Relaxed structures from a DFT study of gaseous AcOtBu; name: tert-butyl acetate

They can include metastable forms and fragments. An ion may have rearranged or come apart. Learned potentials proposed many of the starting structures.

The neutral form of the molecule with SMILES CC(C)(C)OC(C)=O (6 C, 12 H and 2 O atoms, singlet), relaxed in ωB97X-D3(BJ):
20
pbc="F F F"
C -1.466 1.459 0.013
C -0.677 0.188 0.324
C -1.481 -1.051 -0.068
C -0.255 0.165 1.792
O 0.501 0.32 -0.539
C 1.464 -0.618 -0.561
C 2.553 -0.229 -1.534
O 1.467 -1.629 0.1
H -2.393 1.483 0.607
H -0.871 2.351 0.255
H -1.732 1.496 -1.054
H -0.934 -1.974 0.163
H -2.433 -1.057 0.485
H -1.711 -1.031 -1.145
H 0.375 1.038 2.021
H -1.152 0.214 2.429
H 0.299 -0.751 2.036
H 2.992 0.734 -1.235
H 3.327 -1.006 -1.55
H 2.126 -0.1 -2.54

The cation of the molecule with SMILES CC(C)(C)OC(C)=O (6 C, 12 H and 2 O atoms, charge +1, doublet), relaxed in ωB97X-D3(BJ):
20
pbc="F F F"
C -0.91 -0.675 1.397
C -0.798 0.257 0.207
C -1.172 1.691 0.532
C -1.456 -0.263 -1.058
O 0.725 0.404 -0.124
C 1.478 -0.577 -0.365
C 2.925 -0.371 -0.717
O 1.118 -1.794 -0.339
H -1.964 -0.7 1.713
H -0.629 -1.713 1.152
H -0.309 -0.319 2.247
H -0.614 2.059 1.405
H -0.986 2.353 -0.325
H -2.246 1.725 0.769
H -1.137 -1.287 -1.309
H -1.265 0.405 -1.91
H -2.543 -0.295 -0.889
H 3.387 0.162 0.13
H 2.951 0.26 -1.619
H 3.443 -1.322 -0.898

The anion of the molecule with SMILES CC(C)(C)OC(C)=O (6 C, 12 H and 2 O atoms, charge -1, doublet), relaxed in ωB97X-D3(BJ):
20
pbc="F F F"
C -1.627 1.553 0.208
C -1.642 0.254 0.958
C -2.04 -0.967 0.185
C -0.64 0.074 2.057
O 0.8 -0.084 -1.454
C 1.904 -0.386 -0.932
C 3.124 -0.429 -1.887
O 2.144 -0.628 0.279
H -2.548 1.695 -0.385
H -1.511 2.417 0.886
H -0.771 1.548 -0.498
H -1.223 -1.224 -0.521
H -2.208 -1.836 0.847
H -2.956 -0.798 -0.41
H -0.554 0.98 2.683
H -0.903 -0.777 2.711
H 0.36 -0.138 1.617
H 3.616 0.559 -1.871
H 3.862 -1.175 -1.55
H 2.813 -0.638 -2.923

The neutral form of the molecule with SMILES C[C](C)OC(C)=O (5 C, 9 H and 2 O atoms, doublet), relaxed in ωB97X-D3(BJ):
16
pbc="F F F"
C -1.636 0.529 1.42
C -0.9 0.273 0.151
C -1.564 -0.288 -1.062
O 0.424 -0.116 0.388
C 1.395 0.227 -0.501
C 2.714 -0.382 -0.097
O 1.208 0.92 -1.467
H -2.612 0.993 1.211
H -1.062 1.197 2.082
H -1.824 -0.41 1.98
H -0.974 -0.103 -1.97
H -1.712 -1.383 -0.963
H -2.556 0.17 -1.191
H 2.939 -0.14 0.952
H 2.651 -1.478 -0.177
H 3.508 -0.008 -0.754

The cation of the molecule with SMILES C[C](C)OC(C)=O (5 C, 9 H and 2 O atoms, charge +1, singlet), relaxed in ωB97X-D3(BJ):
16
pbc="F F F"
C -1.667 0.281 1.505
C -0.853 0.098 0.285
C -1.5 -0.237 -1.005
O 0.402 0.242 0.436
C 1.432 0.233 -0.711
C 2.716 -0.235 -0.139
O 1.084 0.617 -1.758
H -2.524 0.936 1.273
H -1.078 0.671 2.343
H -2.098 -0.703 1.768
H -0.914 -0.948 -1.603
H -2.518 -0.609 -0.831
H -1.563 0.696 -1.596
H 3.016 0.442 0.676
H 2.589 -1.242 0.287
H 3.476 -0.242 -0.931

The anion of the molecule with SMILES C[C](C)OC(C)=O (5 C, 9 H and 2 O atoms, charge -1, singlet), relaxed in ωB97X-D3(BJ):
16
pbc="F F F"
C -1.607 0.034 0.32
C -0.355 0.38 -0.471
C -0.688 0.37 -1.951
O 0.523 -0.854 -0.336
C 1.468 -0.924 0.572
C 1.663 0.265 1.493
O 2.17 -1.927 0.676
H -2.354 0.839 0.191
H -1.421 -0.05 1.407
H -2.093 -0.926 -0.003
H 0.209 0.516 -2.579
H -1.183 -0.578 -2.298
H -1.38 1.202 -2.177
H 1.605 1.194 0.908
H 0.831 0.316 2.213
H 2.612 0.143 2.034

The neutral form of the molecule with SMILES [CH2]C(=O)OC(C)(C)C (6 C, 11 H and 2 O atoms, doublet), relaxed in ωB97X-D3(BJ):
19
pbc="F F F"
C 2.849 0.883 0.885
C 1.582 0.163 0.918
O 1.297 -0.649 1.779
O 0.79 0.517 -0.116
C -0.539 -0.072 -0.292
C -1.046 0.611 -1.56
C -0.421 -1.582 -0.506
C -1.432 0.277 0.899
H 3.065 1.603 0.095
H 3.575 0.679 1.674
H -2.056 0.248 -1.807
H -0.379 0.395 -2.408
H -1.09 1.701 -1.42
H 0.277 -1.796 -1.329
H -0.072 -2.09 0.402
H -1.408 -1.987 -0.779
H -1.09 -0.219 1.817
H -1.441 1.366 1.061
H -2.463 -0.047 0.687

The cation of the molecule with SMILES [CH2]C(=O)OC(C)(C)C (6 C, 11 H and 2 O atoms, charge +1, singlet), relaxed in ωB97X-D3(BJ):
19
pbc="F F F"
C 3.013 -0.562 0.788
C 1.663 -0.395 0.338
O 1.91 0.371 1.33
O 0.729 -0.668 -0.416
C -0.721 0.038 -0.299
C -1.455 -0.642 -1.432
C -0.475 1.515 -0.521
C -1.239 -0.324 1.076
H 3.825 -0.022 0.288
H 3.262 -1.378 1.475
H -2.48 -0.241 -1.461
H -1.514 -1.728 -1.277
H -0.977 -0.434 -2.4
H -1.458 2.01 -0.552
H 0.099 1.975 0.296
H 0.022 1.699 -1.484
H -2.27 0.055 1.15
H -0.659 0.146 1.884
H -1.273 -1.414 1.219

The anion of the molecule with SMILES [CH2]C(=O)OC(C)(C)C (6 C, 11 H and 2 O atoms, charge -1, singlet), relaxed in ωB97X-D3(BJ):
19
pbc="F F F"
C 2.981 -0.577 0.377
C 1.719 -0.179 0.781
O 1.36 0.515 1.761
O 0.696 -0.693 -0.093
C -0.561 -0.029 -0.172
C -1.252 -0.698 -1.368
C -0.39 1.471 -0.457
C -1.405 -0.255 1.092
H 3.118 -1.178 -0.525
H 3.841 -0.32 1
H -2.262 -0.282 -1.525
H -1.338 -1.782 -1.194
H -0.657 -0.545 -2.284
H -1.37 1.941 -0.65
H 0.093 1.962 0.399
H 0.249 1.609 -1.344
H -2.416 0.173 0.966
H -0.904 0.204 1.954
H -1.504 -1.337 1.281

The neutral form of the molecule with SMILES CC(C)(C)O[C]=O (5 C, 9 H and 2 O atoms, doublet), relaxed in ωB97X-D3(BJ):
16
pbc="F F F"
C -1.051 -0.816 -0.542
C -0.002 0.021 0.181
C 1.274 0.196 -0.634
C 0.295 -0.533 1.569
O -0.576 1.37 0.485
C -0.961 2.166 -0.481
O -0.96 2.052 -1.667
H -0.671 -1.841 -0.667
H -1.279 -0.409 -1.536
H -1.979 -0.863 0.049
H 1.979 0.859 -0.11
H 1.065 0.611 -1.63
H 1.756 -0.786 -0.764
H 1.009 0.114 2.099
H 0.729 -1.541 1.483
H -0.628 -0.598 2.165

The cation of the molecule with SMILES CC(C)(C)O[C]=O (5 C, 9 H and 2 O atoms, charge +1, singlet), relaxed in ωB97X-D3(BJ):
16
pbc="F F F"
C -0.654 -1.403 -0.68
C 0.302 -0.635 0.114
C 1.525 -0.131 -0.514
C 0.064 -0.44 1.545
O -0.926 1.858 -0.379
C -1.377 2.931 -0.515
O -1.819 3.987 -0.648
H -1.264 -2.096 -0.083
H -0.209 -1.875 -1.567
H -1.34 -0.608 -1.05
H 1.957 0.739 -0.003
H 1.41 0.027 -1.596
H 2.241 -0.977 -0.401
H 0.565 0.444 1.96
H 0.529 -1.339 2.01
H -1.003 -0.483 1.805

The anion of the molecule with SMILES CC(C)(C)O[C]=O (5 C, 9 H and 2 O atoms, charge -1, singlet), relaxed in ωB97X-D3(BJ):
16
pbc="F F F"
C -0.911 -0.907 -0.588
C -0.048 0.065 0.254
C 1.278 0.34 -0.497
C 0.296 -0.634 1.59
O -0.729 1.239 0.541
C -1.348 2.425 -0.807
O -1.07 2.021 -1.871
H -0.399 -1.872 -0.768
H -1.16 -0.452 -1.558
H -1.855 -1.105 -0.052
H 1.894 1.032 0.102
H 1.074 0.819 -1.466
H 1.858 -0.586 -0.674
H 0.912 0.04 2.207
H 0.843 -1.586 1.443
H -0.635 -0.841 2.144
